Relaxed point defects in Mg2SnGe5Se12 (P312)

Each is one defect in a periodic cell, named by the atoms that it adds and removes. Nearby atoms may have rearranged, and its site needn't be the most stable one. Unless it was free, the lattice is the bulk crystal's, which may come from another functional.

Se in place of one Ge atom (Ge14Mg6Se37Sn3, charge +2), loosely relaxed in r2SCAN+rVV10:
60
Lattice="9.7559 5.6326 0 0 11.2651 0 0 0 13.3419" pbc="T T T"
Mg 9.582 12.977 0.008
Ge 3.17 5.573 1.12
Ge 6.64 11.204 1.247
Se 2.063 3.552 1.635
Se 5.475 5.509 1.561
Se 9.701 5.651 1.579
Se 2.046 7.597 1.58
Se 8.608 7.741 1.684
Se 3.174 10.726 1.724
Se 7.839 14.601 1.666
Se 8.915 10.975 1.754
Se 5.712 13.27 1.934
Se 5.256 9.426 2.003
Se 0.978 1.951 4.884
Se 4.402 3.944 4.917
Se 1.204 5.602 4.889
Se 7.688 5.605 4.88
Se 4.238 7.574 4.895
Se 1.151 9.558 4.903
Se 7.656 9.559 4.929
Se 4.415 11.271 4.895
Se 7.521 13.204 4.915
Ge 3.253 1.963 5.478
Ge 0.045 7.56 5.49
Ge 6.522 7.561 5.477
Sn 0.016 0.072 6.659
Mg 0.034 3.815 6.678
Mg 6.531 3.818 6.675
Sn 3.264 5.703 6.674
Mg 3.269 9.448 6.671
Sn 6.528 11.328 6.666
Ge 3.273 1.944 7.843
Ge 6.542 7.586 7.846
Ge 0.014 7.584 7.856
Se 5.375 5.626 8.44
Se 2.294 7.537 8.45
Se 8.822 7.54 8.441
Se 5.386 9.555 8.417
Se 2.115 11.241 8.423
Se 8.621 11.236 8.42
Se 5.559 13.168 8.415
Se 8.635 15.194 8.439
Se 2.145 3.917 8.457
Se 4.482 3.668 11.5
Se 0.864 5.469 11.563
Se 4.245 7.639 11.553
Se 4.184 11.121 11.58
Se 7.489 13.235 11.575
Se 7.526 5.664 11.652
Se 7.72 9.248 11.659
Se 1.008 9.29 11.726
Se 1.088 1.901 11.79
Ge 3.157 5.573 12.086
Ge 6.459 11.18 12.206
Ge 9.726 5.615 12.526
Ge 6.462 3.924 13.003
Ge 3.044 9.208 13.063
Ge 0.031 3.694 13.274
Mg 6.392 7.52 13.312
Mg 3.439 13.104 13.305

Se in place of one Ge atom (Ge14Mg6Se37Sn3, charge -2), loosely relaxed in r2SCAN+rVV10:
60
Lattice="9.7559 5.6326 0 0 11.2651 0 0 0 13.3419" pbc="T T T"
Ge 3.3 9.435 0.104
Ge 6.463 14.954 0.096
Ge 6.511 11.271 1.11
Ge 3.277 5.681 1.199
Se 8.705 7.805 1.582
Se 2.61 11.321 1.641
Se 2.074 3.734 1.68
Se 2.129 7.706 1.705
Se 5.376 9.262 1.668
Se 8.785 11.193 1.705
Se 5.253 13.182 1.69
Se 8.37 14.631 1.701
Se 9.681 16.812 1.656
Se 5.558 5.617 1.762
Se 0.972 1.897 4.861
Se 4.393 3.861 4.898
Se 7.67 5.547 4.856
Se 1.168 5.552 4.877
Se 4.221 7.525 4.89
Se 1.153 9.488 4.885
Se 7.63 9.494 4.881
Se 4.417 11.181 4.879
Se 7.471 13.148 4.871
Ge 6.509 7.504 5.457
Ge 3.248 13.138 5.458
Ge 9.751 13.146 5.454
Sn 0.001 0.008 6.644
Mg 9.752 9.39 6.65
Sn 3.253 5.642 6.652
Mg 3.264 9.396 6.658
Sn 6.499 11.277 6.663
Mg 6.518 15.017 6.65
Ge 3.25 1.892 7.83
Ge 0 7.529 7.826
Ge 6.519 7.522 7.827
Se 2.096 3.86 8.42
Se 5.37 5.545 8.412
Se 2.282 7.494 8.42
Se 8.792 7.484 8.433
Se 5.358 9.476 8.425
Se 2.114 11.18 8.414
Se 8.618 11.184 8.413
Se 5.522 13.128 8.439
Se 8.613 15.128 8.432
Se 7.725 9.273 11.511
Se 7.544 13.263 11.542
Se 4.446 3.718 11.573
Se 0.941 5.635 11.582
Se 4.207 11.152 11.598
Se 1.077 1.883 11.71
Se 4.294 7.71 11.67
Se 7.536 5.549 11.828
Se 1.221 9.348 11.878
Ge 6.521 11.224 12.077
Ge 3.233 5.653 12.158
Ge 9.75 16.875 12.54
Mg 3.275 1.929 13.222
Ge 0.014 3.792 13.242
Mg 6.523 7.51 13.312
Mg 9.687 13.09 13.334

Se in place of one Ge atom (Ge14Mg6Se37Sn3, charge -4), loosely relaxed in r2SCAN+rVV10:
60
Lattice="9.7559 5.6326 0 0 11.2651 0 0 0 13.3419" pbc="T T T"
Ge 3.281 9.311 0.047
Ge 6.525 3.828 0.089
Mg 6.5 7.504 0.067
Ge 9.674 9.382 0.073
Mg 3.24 13.115 0.208
Ge 0.001 0.049 1.146
Ge 3.306 5.577 1.145
Ge 6.436 11.25 1.187
Se 2.116 7.607 1.571
Se 8.586 14.93 1.62
Se 8.768 11.208 1.671
Se 2.081 3.699 1.804
Se 8.582 7.575 1.847
Se 5.364 9.272 1.848
Se 2.268 11.153 1.769
Se 5.381 13.249 1.797
Se 5.53 5.685 1.854
Se 1.161 5.574 4.785
Se 1.149 9.487 4.834
Se 7.48 13.158 4.799
Se 7.677 5.566 4.883
Se 4.232 7.571 4.873
Se 7.647 9.497 4.886
Se 1.179 1.87 5.065
Se 4.328 3.722 5.057
Se 4.288 11.365 5.093
Ge 9.754 13.147 5.386
Ge 6.508 7.522 5.489
Ge 3.257 1.923 6.523
Sn 3.281 5.621 6.545
Sn 0.039 0.049 6.601
Mg 0.018 3.752 6.569
Mg 6.497 3.789 6.596
Mg 3.276 9.424 6.633
Sn 6.457 11.276 6.587
Ge 0 7.524 7.757
Ge 6.519 7.539 7.865
Se 2.192 3.768 8.083
Se 2.175 11.314 8.18
Se 5.362 13.151 8.155
Se 2.288 7.48 8.327
Se 8.621 11.172 8.324
Se 5.366 5.564 8.401
Se 8.804 7.501 8.406
Se 5.369 9.507 8.432
Se 8.602 15.124 8.35
Se 3.282 1.898 10.042
Se 0.924 5.584 11.539
Se 7.57 13.225 11.54
Se 1.189 2.023 11.613
Se 4.442 3.551 11.614
Se 7.502 5.687 11.605
Se 4.37 7.525 11.608
Se 1.201 9.275 11.557
Se 7.568 9.26 11.603
Se 4.117 11.187 11.706
Ge 3.185 5.575 12.094
Ge 0.02 11.222 12.099
Ge 6.49 11.253 12.147
Mg 9.718 13.113 13.206

Se in place of one Ge atom (Ge14Mg6Se37Sn3, charge +1, atomic moments summing to 0.7 μB), loosely relaxed in r2SCAN+rVV10:
60
Lattice="9.7559 5.6326 0 0 11.2651 0 0 0 13.3419" pbc="T T T"
Mg 9.626 12.999 0.027
Ge 3.145 5.597 1.122
Ge 6.611 11.234 1.232
Se 9.704 5.666 1.546
Se 2.049 3.554 1.629
Se 5.457 5.543 1.56
Se 2.019 7.584 1.647
Se 8.567 7.735 1.65
Se 8.887 10.978 1.748
Se 7.851 14.638 1.67
Se 3.084 10.918 1.788
Se 5.717 13.305 1.929
Se 5.14 9.535 1.982
Se 0.993 1.936 4.887
Se 4.403 3.927 4.911
Se 1.204 5.586 4.896
Se 7.699 5.608 4.871
Se 4.245 7.568 4.897
Se 1.163 9.549 4.903
Se 7.662 9.558 4.937
Se 7.528 13.189 4.919
Se 4.453 11.258 4.957
Ge 3.264 1.949 5.501
Ge 0.052 7.551 5.484
Ge 6.529 7.56 5.478
Sn 0.025 0.059 6.656
Mg 0.035 3.805 6.675
Mg 6.542 3.809 6.652
Sn 3.272 5.692 6.667
Mg 3.284 9.439 6.687
Sn 6.532 11.318 6.705
Ge 0.03 7.577 7.85
Ge 6.54 7.569 7.847
Ge 3.283 1.941 7.866
Se 5.391 5.587 8.41
Se 2.306 7.528 8.446
Se 8.821 7.526 8.435
Se 2.124 11.232 8.432
Se 8.639 11.233 8.432
Se 5.57 13.177 8.434
Se 8.637 15.184 8.421
Se 2.141 3.915 8.452
Se 5.393 9.531 8.452
Se 4.28 7.53 11.447
Se 4.457 3.606 11.53
Se 4.207 11.192 11.543
Se 0.867 5.455 11.585
Se 7.524 5.657 11.648
Se 7.545 13.264 11.599
Se 1.008 9.257 11.707
Se 7.695 9.27 11.667
Se 1.074 1.898 11.781
Ge 3.175 5.549 12.086
Ge 6.456 11.229 12.189
Ge 9.743 16.841 12.485
Ge 6.451 3.922 13.008
Ge 3.136 9.222 13.071
Mg 6.345 7.502 13.247
Ge 0.014 3.685 13.285
Mg 3.399 13.059 13.324

Se in place of one Ge atom (Ge14Mg6Se37Sn3, charge -1, atomic moments summing to 0.7 μB), loosely relaxed in r2SCAN+rVV10:
60
Lattice="9.7559 5.6326 0 0 11.2651 0 0 0 13.3419" pbc="T T T"
Mg 9.693 13.097 0.001
Ge 3.296 9.422 0.089
Ge 6.454 14.947 0.062
Ge 6.509 11.26 1.126
Ge 3.268 5.672 1.192
Se 8.68 7.808 1.63
Se 2.606 11.319 1.627
Se 2.048 3.729 1.667
Se 5.565 5.54 1.724
Se 2.14 7.706 1.702
Se 5.352 9.267 1.678
Se 8.796 11.16 1.702
Se 5.283 13.207 1.671
Se 8.322 14.679 1.658
Se 9.738 16.872 1.651
Se 0.972 1.89 4.868
Se 4.384 3.864 4.9
Se 1.174 5.555 4.874
Se 7.675 5.552 4.864
Se 4.225 7.52 4.885
Se 1.137 9.499 4.887
Se 7.635 9.503 4.887
Se 4.429 11.181 4.879
Se 7.468 13.144 4.877
Ge 6.511 7.511 5.459
Ge 3.251 13.135 5.46
Ge 9.751 13.144 5.456
Sn -0.001 0.009 6.647
Mg 0.005 3.761 6.648
Sn 3.253 5.643 6.654
Mg 3.267 9.395 6.654
Sn 6.502 11.275 6.657
Mg 6.516 15.02 6.651
Ge 3.254 1.888 7.831
Ge 0.003 7.531 7.827
Ge 6.519 7.525 7.829
Se 2.106 3.859 8.424
Se 5.368 5.549 8.413
Se 2.286 7.491 8.422
Se 8.797 7.482 8.423
Se 5.368 9.489 8.424
Se 2.106 11.177 8.408
Se 8.614 11.187 8.407
Se 5.531 13.117 8.429
Se 8.616 15.133 8.429
Se 7.74 9.276 11.549
Se 4.479 3.72 11.59
Se 0.942 5.611 11.588
Se 4.205 11.142 11.593
Se 7.527 13.274 11.575
Se 1.047 1.918 11.73
Se 4.293 7.708 11.667
Se 7.529 5.534 11.828
Se 1.227 9.351 11.868
Ge 6.507 11.219 12.093
Ge 3.237 5.652 12.156
Ge 9.753 16.872 12.527
Mg 3.277 1.92 13.217
Ge 0.005 3.798 13.253
Mg 6.511 7.506 13.321

Se in place of one Ge atom (Ge14Mg6Se37Sn3, charge -3, atomic moments summing to 0.7 μB), loosely relaxed in r2SCAN+rVV10:
60
Lattice="9.7559 5.6326 0 0 11.2651 0 0 0 13.3419" pbc="T T T"
Ge 3.261 9.307 0.039
Mg 6.473 7.507 0.056
Ge 9.669 9.366 0.081
Ge 6.602 15.008 0.108
Mg 3.205 13.103 0.186
Ge 3.269 5.557 1.097
Ge 9.753 5.684 1.166
Ge 6.45 11.23 1.185
Se 2.137 7.599 1.589
Se 8.778 11.197 1.671
Se 5.399 13.263 1.744
Se 8.608 14.915 1.656
Se 2.056 3.681 1.793
Se 5.528 5.588 1.757
Se 8.563 7.582 1.838
Se 2.263 11.148 1.775
Se 5.347 9.28 1.857
Se 1.171 5.583 4.791
Se 7.497 13.17 4.797
Se 7.701 5.58 4.894
Se 4.256 7.575 4.854
Se 1.159 9.52 4.884
Se 7.663 9.509 4.89
Se 4.333 3.738 5.049
Se 1.187 1.874 5.085
Se 4.298 11.374 5.095
Ge 0.012 7.527 5.392
Ge 6.525 7.533 5.492
Ge 3.284 1.945 6.511
Sn 3.295 5.643 6.542
Sn 0.036 0.082 6.644
Mg 0.021 3.764 6.579
Mg 6.508 3.808 6.59
Mg 3.305 9.426 6.641
Sn 6.474 11.284 6.581
Ge 0.014 7.535 7.764
Ge 6.518 7.548 7.867
Se 2.211 3.78 8.074
Se 5.394 13.163 8.142
Se 2.222 11.339 8.236
Se 2.303 7.491 8.331
Se 8.629 11.191 8.333
Se 5.368 5.572 8.401
Se 8.798 7.515 8.438
Se 5.382 9.522 8.434
Se 8.618 15.14 8.361
Se 3.273 13.151 10.003
Se 0.883 5.566 11.526
Se 1.12 2.012 11.634
Se 4.378 3.564 11.56
Se 7.449 5.61 11.634
Se 4.347 7.538 11.596
Se 1.188 9.264 11.562
Se 7.581 9.264 11.613
Se 7.548 13.236 11.56
Se 4.097 11.183 11.697
Ge 3.148 5.589 12.05
Ge 6.463 11.244 12.139
Ge 9.747 16.829 12.119
Mg 9.74 13.101 13.219
